Relaxed structures: Fm-3m CaF2(111) on Cmc21 Cs2S3(110)

4 cells of CaF2(111) on 1 of Cs2S3(110), with [1-21] along [1-10]; the film is strained by +4.0% and +0.6% in the plane and −2.1% along its normal. The learned potential PET-MAD placed the film on the substrate, for up to three pairs of terminations. DFT then relaxed up to 6 Å on each side of the interface, with the rest of the substrate held and the rest of the film rigid, and the same atoms of each slab alone.

The interface (24 Ca, 12 Cs, 48 F and 18 S atoms), relaxed in r2SCAN+rVV10:
102
Lattice="6.6857 0 0 0 7.9851 0 0 0 50.4" pbc="T T F"
S 3.654 6.792 6.899
Cs 0.327 7.778 6.856
S 2.501 5.604 8.146
Cs 3.464 1.892 8.711
S 0.123 2.611 9.103
S 1.966 6.726 9.82
Cs 5.32 5.738 9.977
S 6.192 1.475 10.739
S 4.85 2.646 11.834
Cs 1.508 3.948 12.132
Cs 2.72 7.94 12.98
S 6.064 6.638 13.278
S 4.734 5.485 14.391
Cs 5.689 1.725 15.06
S 2.371 2.646 15.374
S 4.143 6.638 16.021
Cs 0.825 5.717 16.335
S 1.78 1.493 17.004
S 0.45 2.646 18.117
Cs 3.794 3.948 18.415
Cs 5.006 7.94 19.263
S 1.723 6.596 19.677
S 0.31 5.461 20.72
Cs 1.178 1.701 21.396
S 4.471 2.711 21.544
S 6.277 6.66 22.27
Cs 2.957 5.899 22.912
S 4.072 1.501 23.194
Cs 6.211 3.796 24.277
S 2.85 2.572 24.496
F 4.988 5.516 26.461
F 1.61 7.407 26.634
F 5.063 1.442 26.671
F 1.443 3.549 26.73
Ca 3.772 3.419 27.304
Ca 0.521 1.432 27.375
Ca 3.845 7.478 27.358
Ca 0.472 5.51 27.473
F 2.729 1.464 28.101
F 5.957 3.544 28.137
F 2.77 5.463 28.115
F 6.058 7.431 28.164
F 0.45 1.484 29.652
F 3.756 3.447 29.678
F 0.471 5.467 29.724
F 3.792 7.47 29.669
Ca 2.679 1.478 30.431
Ca 6.002 3.465 30.422
Ca 2.696 5.453 30.428
Ca 6.018 7.471 30.452
F 4.916 1.47 31.177
F 1.556 3.458 31.181
F 4.911 5.465 31.171
F 1.569 7.474 31.175
F 2.647 1.472 32.749
F 5.99 3.469 32.749
F 2.647 5.465 32.749
F 5.99 7.461 32.749
Ca 4.881 1.472 33.493
Ca 1.538 3.469 33.493
Ca 4.881 5.465 33.493
Ca 1.538 7.461 33.493
F 0.429 1.47 34.238
F 3.772 3.467 34.238
F 0.429 5.463 34.238
F 3.772 7.459 34.238
F 4.876 1.472 35.815
F 1.533 3.469 35.815
F 4.876 5.465 35.815
F 1.533 7.461 35.815
Ca 0.424 1.472 36.56
Ca 3.767 3.469 36.56
Ca 0.424 5.465 36.56
Ca 3.767 7.461 36.56
F 2.658 1.47 37.304
F 6.001 3.467 37.304
F 2.658 5.463 37.304
F 6.001 7.459 37.304
F 0.396 1.469 38.882
F 3.739 3.466 38.882
F 0.396 5.462 38.882
F 3.739 7.458 38.882
Ca 2.625 1.47 39.63
Ca 5.968 3.467 39.63
Ca 2.625 5.463 39.63
Ca 5.968 7.459 39.63
F 4.857 1.468 40.381
F 1.515 3.464 40.381
F 4.857 5.461 40.381
F 1.515 7.457 40.381
F 2.593 1.468 41.927
F 5.936 3.464 41.927
F 2.593 5.461 41.927
F 5.936 7.457 41.927
Ca 4.826 1.466 42.685
Ca 1.483 3.462 42.685
Ca 4.826 5.459 42.685
Ca 1.483 7.455 42.685
F 0.359 1.468 43.454
F 3.702 3.464 43.454
F 0.359 5.46 43.454
F 3.702 7.457 43.454

The strained slab of Fm-3m CaF2(111) alone (24 Ca and 48 F atoms), relaxed in r2SCAN+rVV10:
72
Lattice="6.6857 0 0 0 7.9851 0 0 0 30.24" pbc="T T F"
F 4.957 1.455 6.694
F 1.618 3.446 6.694
F 4.959 5.439 6.695
F 1.613 7.439 6.695
Ca 0.488 1.451 7.463
Ca 3.834 3.442 7.461
Ca 0.488 5.442 7.463
Ca 3.828 7.435 7.465
F 2.725 1.444 8.222
F 6.073 3.441 8.223
F 2.723 5.442 8.22
F 6.065 7.438 8.219
F 0.455 1.446 9.768
F 3.796 3.444 9.764
F 0.453 5.443 9.766
F 3.797 7.434 9.769
Ca 2.683 1.446 10.518
Ca 6.024 3.442 10.517
Ca 2.682 5.438 10.517
Ca 6.026 7.434 10.516
F 4.914 1.447 11.264
F 1.57 3.443 11.263
F 4.914 5.439 11.265
F 1.572 7.434 11.265
F 2.651 1.446 12.841
F 5.994 3.442 12.841
F 2.651 5.439 12.841
F 5.994 7.435 12.841
Ca 4.885 1.446 13.586
Ca 1.542 3.442 13.586
Ca 4.885 5.439 13.586
Ca 1.542 7.435 13.586
F 0.433 1.444 14.331
F 3.776 3.441 14.331
F 0.433 5.437 14.331
F 3.776 7.433 14.331
F 4.879 1.446 15.908
F 1.537 3.442 15.908
F 4.879 5.439 15.908
F 1.537 7.435 15.908
Ca 0.428 1.446 16.653
Ca 3.771 3.442 16.653
Ca 0.428 5.439 16.653
Ca 3.771 7.435 16.653
F 2.662 1.444 17.397
F 6.004 3.441 17.397
F 2.662 5.437 17.397
F 6.004 7.433 17.397
F 0.4 1.443 18.975
F 3.743 3.439 18.975
F 0.4 5.436 18.975
F 3.743 7.432 18.975
Ca 2.628 1.444 19.723
Ca 5.971 3.441 19.723
Ca 2.628 5.437 19.723
Ca 5.971 7.433 19.723
F 4.861 1.442 20.474
F 1.518 3.438 20.474
F 4.861 5.435 20.474
F 1.518 7.431 20.474
F 2.597 1.442 22.02
F 5.94 3.438 22.02
F 2.597 5.434 22.02
F 5.94 7.431 22.02
Ca 4.83 1.44 22.778
Ca 1.487 3.436 22.778
Ca 4.83 5.433 22.778
Ca 1.487 7.429 22.778
F 0.363 1.442 23.547
F 3.706 3.438 23.547
F 0.363 5.434 23.547
F 3.706 7.431 23.547
